Relaxed structures: F-43m SiGe(110) on Fmmm Rb2P3(001)

6 cells of SiGe(110) on 3 of Rb2P3(001), with [1-1-2] along [110]; the film is strained by +4.2% and −4.7% in the plane and +1.0% along its normal. The learned potential PET-MAD placed the film on the substrate, for up to three pairs of terminations. DFT then relaxed up to 6 Å on each side of the interface, with the rest of the substrate held and the rest of the film rigid, and the same atoms of each slab alone.

The interface (Ge72H12P72Rb48Si72), relaxed in r2SCAN+rVV10:
276
Lattice="6.5616 0 0 1.3318 19.6396 0 0 0 69.12" pbc="T T F"
Rb 3.279 0.025 7.205
Rb 3.723 6.571 7.205
Rb 4.167 13.118 7.205
P 0.003 0.009 8.474
P 0.447 6.556 8.474
P 0.891 13.102 8.474
P 5.278 1.33 9.569
P 1.728 5.229 9.563
P 5.722 7.877 9.569
P 2.172 11.775 9.563
P 6.166 14.423 9.569
P 2.616 18.322 9.563
Rb 1.939 1.895 10.638
Rb 5.071 4.661 10.634
Rb 2.382 8.442 10.638
Rb 5.514 11.208 10.634
Rb 2.826 14.988 10.638
Rb 5.958 17.755 10.634
P 5.27 1.335 11.716
P 1.737 5.218 11.71
P 5.713 7.881 11.716
P 2.18 11.765 11.71
P 6.157 14.428 11.716
P 2.624 18.311 11.71
P 0 0 12.811
P 0.444 6.546 12.811
P 0.888 13.093 12.811
Rb 3.281 0 14.292
Rb 0.222 3.273 14.292
Rb 3.725 6.546 14.292
Rb 0.666 9.82 14.292
Rb 4.169 13.093 14.292
Rb 1.11 16.366 14.292
P 3.503 3.273 15.773
P 3.947 9.82 15.773
P 4.391 16.366 15.773
P 4.769 1.919 16.861
P 2.237 4.628 16.861
P 5.213 8.465 16.861
P 2.681 11.175 16.861
P 5.657 15.012 16.861
P 3.125 17.721 16.861
Rb 1.53 1.43 17.934
Rb 5.475 5.116 17.934
Rb 1.974 7.977 17.934
Rb 5.919 11.663 17.934
Rb 2.418 14.523 17.934
Rb 6.363 18.209 17.934
P 4.769 1.919 19.008
P 2.237 4.628 19.008
P 5.213 8.465 19.008
P 2.681 11.175 19.008
P 5.657 15.012 19.008
P 3.125 17.721 19.008
P 3.503 3.273 20.096
P 3.947 9.82 20.096
P 4.391 16.366 20.096
Rb 3.281 0 21.577
Rb 0.222 3.273 21.577
Rb 3.725 6.546 21.577
Rb 0.666 9.82 21.577
Rb 4.169 13.093 21.577
Rb 1.11 16.366 21.577
P 0 0 23.058
P 0.444 6.546 23.058
P 0.888 13.093 23.058
P 5.296 1.355 24.146
P 1.71 5.192 24.146
P 5.74 7.901 24.146
P 2.154 11.738 24.146
P 6.183 14.448 24.146
P 2.598 18.285 24.146
Rb 1.972 1.843 25.22
Rb 5.033 4.704 25.22
Rb 2.416 8.389 25.22
Rb 5.477 11.25 25.22
Rb 2.86 14.936 25.22
Rb 5.921 17.797 25.22
P 5.296 1.355 26.293
P 1.71 5.192 26.293
P 5.74 7.901 26.293
P 2.154 11.738 26.293
P 6.183 14.448 26.293
P 2.598 18.285 26.293
P 0 0 27.381
P 0.444 6.546 27.381
P 0.888 13.093 27.381
Rb 3.281 0 28.862
Rb 0.222 3.273 28.862
Rb 3.725 6.546 28.862
Rb 0.666 9.82 28.862
Rb 4.169 13.093 28.862
Rb 1.11 16.366 28.862
P 3.503 3.273 30.343
P 3.947 9.82 30.343
P 4.391 16.366 30.343
P 2.162 4.607 31.431
P 5.301 8.497 31.415
P 4.747 1.926 31.508
P 2.718 11.182 31.485
P 5.693 15.041 31.471
P 3.079 17.696 31.464
Rb 5.433 5.161 32.441
Rb 2.067 7.97 32.539
Rb 5.978 11.696 32.6
Rb 2.425 14.464 32.576
Rb 6.3 18.27 32.695
Rb 1.507 1.41 32.787
P 4.771 2.052 33.635
P 2.204 4.701 33.563
P 5.301 8.436 33.554
P 2.787 11.146 33.618
P 5.625 15.01 33.6
P 3.054 17.652 33.596
P 3.462 3.385 34.699
P 4.104 9.815 34.684
P 4.323 16.319 34.707
Rb 1.022 9.595 36.138
Rb 6.127 4.695 36.365
Rb 7.544 16.091 36.351
Ge 0.81 2.062 38.623
Ge 3.162 5.376 38.59
Ge 3.901 15.182 38.593
Ge 6.235 18.497 38.635
Ge 5.517 8.617 38.673
Ge 1.431 11.939 38.671
Si 5.265 1.148 39.394
Si 3.447 7.653 39.403
Si 5.898 10.945 39.404
Si 4.177 17.497 39.389
Si 1.172 4.349 39.494
Si 1.832 14.225 39.456
Si 3.848 4.537 40.835
Si 4.517 14.355 40.846
Si 6.932 17.638 40.846
Si 1.463 1.249 40.852
Ge 3.745 2.1 40.933
Ge 6.155 5.372 40.935
Si 6.269 7.808 40.869
Si 2.12 11.076 40.864
Ge 4.398 11.921 40.943
Ge 6.819 15.202 40.931
Ge 2.664 18.458 40.934
Ge 1.98 8.651 40.953
Si 4.79 1.272 42.93
Ge 0.479 2.111 42.878
Si 0.631 4.54 42.933
Ge 2.882 5.384 42.877
Si 3.041 7.811 42.935
Ge 5.286 8.661 42.887
Si 5.453 11.09 42.933
Ge 1.139 11.936 42.884
Si 1.298 14.366 42.929
Ge 3.55 15.207 42.882
Si 3.71 17.635 42.931
Ge 5.959 18.482 42.88
Si 1.493 1.275 44.887
Ge 3.73 2.124 44.887
Si 3.902 4.549 44.887
Ge 6.139 5.397 44.887
Si 6.311 7.822 44.887
Ge 1.987 8.67 44.887
Si 2.159 11.095 44.887
Ge 4.396 11.944 44.887
Si 4.568 14.368 44.887
Ge 6.805 15.217 44.887
Si 6.977 17.642 44.887
Ge 2.653 18.49 44.887
Si 4.774 1.275 46.862
Ge 0.449 2.124 46.862
Si 0.621 4.549 46.862
Ge 2.858 5.397 46.862
Si 3.03 7.822 46.862
Ge 5.268 8.67 46.862
Si 5.44 11.095 46.862
Ge 1.115 11.944 46.862
Si 1.287 14.368 46.862
Ge 3.524 15.217 46.862
Si 3.696 17.642 46.862
Ge 5.934 18.49 46.862
Si 1.493 1.275 48.837
Ge 3.73 2.124 48.837
Si 3.902 4.549 48.837
Ge 6.139 5.397 48.837
Si 6.311 7.822 48.837
Ge 1.987 8.67 48.837
Si 2.159 11.095 48.837
Ge 4.396 11.944 48.837
Si 4.568 14.368 48.837
Ge 6.805 15.217 48.837
Si 6.977 17.642 48.837
Ge 2.653 18.49 48.837
Si 4.774 1.275 50.811
Ge 0.449 2.124 50.811
Si 0.621 4.549 50.811
Ge 2.858 5.397 50.811
Si 3.03 7.822 50.811
Ge 5.268 8.67 50.811
Si 5.44 11.095 50.811
Ge 1.115 11.944 50.811
Si 1.287 14.368 50.811
Ge 3.524 15.217 50.811
Si 3.696 17.642 50.811
Ge 5.934 18.49 50.811
Si 1.493 1.275 52.786
Ge 3.73 2.124 52.786
Si 3.902 4.549 52.786
Ge 6.139 5.397 52.786
Si 6.311 7.822 52.786
Ge 1.987 8.67 52.786
Si 2.159 11.095 52.786
Ge 4.396 11.944 52.786
Si 4.568 14.368 52.786
Ge 6.805 15.217 52.786
Si 6.977 17.642 52.786
Ge 2.653 18.49 52.786
Si 4.774 1.275 54.761
Ge 0.449 2.124 54.761
Si 0.621 4.549 54.761
Ge 2.858 5.397 54.761
Si 3.03 7.822 54.761
Ge 5.268 8.67 54.761
Si 5.44 11.095 54.761
Ge 1.115 11.944 54.761
Si 1.287 14.368 54.761
Ge 3.524 15.217 54.761
Si 3.696 17.642 54.761
Ge 5.934 18.49 54.761
Si 1.493 1.276 56.734
Ge 3.732 2.123 56.734
Si 3.902 4.549 56.734
Ge 6.141 5.396 56.734
Si 6.311 7.822 56.734
Ge 1.989 8.67 56.734
Si 2.159 11.095 56.734
Ge 4.398 11.943 56.734
Si 4.568 14.369 56.734
Ge 6.807 15.216 56.734
Si 6.977 17.642 56.734
Ge 2.655 18.489 56.734
Si 4.772 1.277 58.712
Ge 0.455 2.122 58.705
Si 0.62 4.55 58.712
Ge 2.864 5.395 58.705
Si 3.029 7.823 58.712
Ge 5.273 8.669 58.705
Si 5.438 11.097 58.712
Ge 1.121 11.942 58.705
Si 1.286 14.37 58.712
Ge 3.53 15.215 58.705
Si 3.695 17.643 58.712
Ge 5.939 18.488 58.705
Si 1.489 1.27 60.675
Ge 3.719 2.136 60.665
Si 3.898 4.543 60.675
Ge 6.129 5.41 60.665
Si 6.308 7.816 60.675
Ge 1.976 8.683 60.665
Si 2.155 11.089 60.675
Ge 4.385 11.956 60.665
Si 4.564 14.363 60.675
Ge 6.794 15.23 60.665
Si 6.973 17.636 60.675
Ge 2.642 18.503 60.665
H 0.736 1.808 61.846
H 3.145 5.082 61.846
H 5.555 8.355 61.846
H 1.402 11.628 61.846
H 3.811 14.901 61.846
H 6.221 18.175 61.846
H 4.484 1.594 61.885
H 0.331 4.867 61.885
H 2.74 8.141 61.885
H 5.149 11.414 61.885
H 0.997 14.687 61.885
H 3.406 17.96 61.885

The strained slab of F-43m SiGe(110) alone (Ge72H12Si72), relaxed in r2SCAN+rVV10:
156
Lattice="6.5616 0 0 1.3318 19.6396 0 0 0 38.4" pbc="T T F"
Ge 0.762 2.075 7.578
Ge 3.172 5.348 7.578
Ge 5.581 8.62 7.578
Ge 1.429 11.894 7.579
Ge 3.837 15.167 7.579
Ge 6.246 18.441 7.578
Si 5.247 1.113 8.354
Si 1.095 4.386 8.354
Si 3.504 7.659 8.354
Si 5.913 10.932 8.354
Si 1.76 14.205 8.354
Si 4.169 17.479 8.354
Si 1.463 1.267 9.794
Si 3.872 4.541 9.794
Si 6.281 7.814 9.794
Si 2.129 11.086 9.794
Si 4.538 14.36 9.794
Si 6.946 17.634 9.794
Ge 3.742 2.114 9.882
Ge 6.152 5.387 9.882
Ge 1.999 8.66 9.883
Ge 4.408 11.934 9.883
Ge 6.817 15.207 9.883
Ge 2.664 18.481 9.883
Ge 0.494 2.112 11.833
Ge 2.903 5.385 11.833
Ge 5.312 8.659 11.833
Ge 1.16 11.932 11.833
Ge 3.569 15.206 11.834
Ge 5.978 18.479 11.833
Si 4.803 1.269 11.867
Si 0.651 4.541 11.867
Si 3.06 7.814 11.867
Si 5.47 11.088 11.867
Si 1.317 14.361 11.867
Si 3.726 17.634 11.867
Si 1.519 1.275 13.834
Ge 3.756 2.123 13.834
Si 3.928 4.548 13.834
Ge 6.165 5.396 13.834
Si 6.337 7.821 13.834
Ge 2.013 8.67 13.834
Si 2.185 11.095 13.834
Ge 4.422 11.943 13.834
Si 4.594 14.368 13.834
Ge 6.831 15.216 13.834
Si 7.003 17.641 13.834
Ge 2.679 18.489 13.834
Si 4.8 1.275 15.809
Ge 0.475 2.123 15.809
Si 0.647 4.548 15.809
Ge 2.884 5.396 15.809
Si 3.056 7.821 15.809
Ge 5.294 8.67 15.809
Si 5.466 11.095 15.809
Ge 1.141 11.943 15.809
Si 1.313 14.368 15.809
Ge 3.55 15.216 15.809
Si 3.722 17.641 15.809
Ge 5.96 18.489 15.809
Si 1.519 1.275 17.784
Ge 3.756 2.123 17.783
Si 3.928 4.548 17.784
Ge 6.165 5.396 17.783
Si 6.337 7.821 17.784
Ge 2.013 8.67 17.783
Si 2.185 11.095 17.784
Ge 4.422 11.943 17.783
Si 4.594 14.368 17.784
Ge 6.831 15.216 17.783
Si 7.003 17.641 17.784
Ge 2.679 18.489 17.783
Si 4.8 1.275 19.758
Ge 0.475 2.123 19.758
Si 0.647 4.548 19.758
Ge 2.884 5.396 19.758
Si 3.056 7.821 19.758
Ge 5.294 8.67 19.758
Si 5.466 11.095 19.758
Ge 1.141 11.943 19.758
Si 1.313 14.368 19.758
Ge 3.55 15.216 19.758
Si 3.722 17.641 19.758
Ge 5.96 18.489 19.758
Si 1.519 1.275 21.733
Ge 3.756 2.123 21.733
Si 3.928 4.548 21.733
Ge 6.165 5.396 21.733
Si 6.337 7.821 21.733
Ge 2.013 8.67 21.733
Si 2.185 11.095 21.733
Ge 4.422 11.943 21.733
Si 4.594 14.368 21.733
Ge 6.831 15.216 21.733
Si 7.003 17.641 21.733
Ge 2.679 18.489 21.733
Si 4.8 1.275 23.708
Ge 0.475 2.123 23.707
Si 0.647 4.548 23.708
Ge 2.884 5.396 23.707
Si 3.056 7.821 23.708
Ge 5.294 8.67 23.707
Si 5.466 11.095 23.708
Ge 1.141 11.943 23.707
Si 1.313 14.368 23.708
Ge 3.55 15.216 23.707
Si 3.722 17.641 23.708
Ge 5.96 18.489 23.707
Si 1.519 1.275 25.681
Ge 3.758 2.122 25.681
Si 3.928 4.548 25.681
Ge 6.167 5.396 25.681
Si 6.337 7.821 25.681
Ge 2.015 8.669 25.681
Si 2.185 11.095 25.681
Ge 4.424 11.942 25.681
Si 4.594 14.368 25.681
Ge 6.833 15.215 25.681
Si 7.003 17.641 25.681
Ge 2.68 18.489 25.681
Si 4.798 1.276 27.659
Ge 0.481 2.121 27.652
Si 0.646 4.55 27.659
Ge 2.89 5.395 27.652
Si 3.055 7.823 27.659
Ge 5.299 8.668 27.652
Si 5.464 11.096 27.659
Ge 1.147 11.941 27.652
Si 1.312 14.369 27.659
Ge 3.556 15.214 27.652
Si 3.721 17.643 27.659
Ge 5.965 18.488 27.652
Si 1.515 1.269 29.622
Ge 3.745 2.136 29.612
Si 3.924 4.542 29.622
Ge 6.155 5.409 29.612
Si 6.334 7.816 29.622
Ge 2.002 8.682 29.612
Si 2.181 11.089 29.622
Ge 4.411 11.956 29.612
Si 4.59 14.362 29.622
Ge 6.82 15.229 29.612
Si 6.999 17.635 29.622
Ge 2.668 18.502 29.612
H 4.51 1.593 30.832
H 0.762 1.808 30.793
H 0.357 4.867 30.832
H 3.171 5.081 30.793
H 2.766 8.14 30.832
H 5.581 8.354 30.793
H 5.176 11.413 30.832
H 1.428 11.627 30.793
H 1.023 14.686 30.832
H 3.837 14.901 30.793
H 3.432 17.96 30.832
H 6.246 18.174 30.793
